Relaxed crystal structures

HoMo6S8 (R-3), relaxed in r2SCAN:
{"group": "R-3", "cell": {"a": 9.133, "c": 11.293}, "sites": [["Ho", "3a", 0, 0, 0], ["Mo", "18f", 0.0181, 0.1756, 0.4022], ["S", "6c", 0, 0, 0.2375], ["S", "18f", 0.0025, 0.6215, 0.7487]]}

CaMo6Se2S6 (R-3), relaxed in r2SCAN:
{"group": "R-3", "cell": {"a": 9.267, "c": 11.711}, "sites": [["Ca", "3a", 0, 0, 0], ["Mo", "18f", 0.0156, 0.1733, 0.4063], ["Se", "6c", 0, 0, 0.2372], ["S", "18f", -0.008, 0.6214, 0.748]]}

ThMo6As2S6 (R-3), relaxed in r2SCAN:
{"group": "R-3", "cell": {"a": 9.015, "c": 12.016}, "sites": [["Th", "3a", 0, 0, 0], ["Mo", "18f", 0.0175, 0.1769, 0.4062], ["As", "6c", 0, 0, 0.2411], ["S", "18f", 0.0051, 0.6291, 0.7527]]}
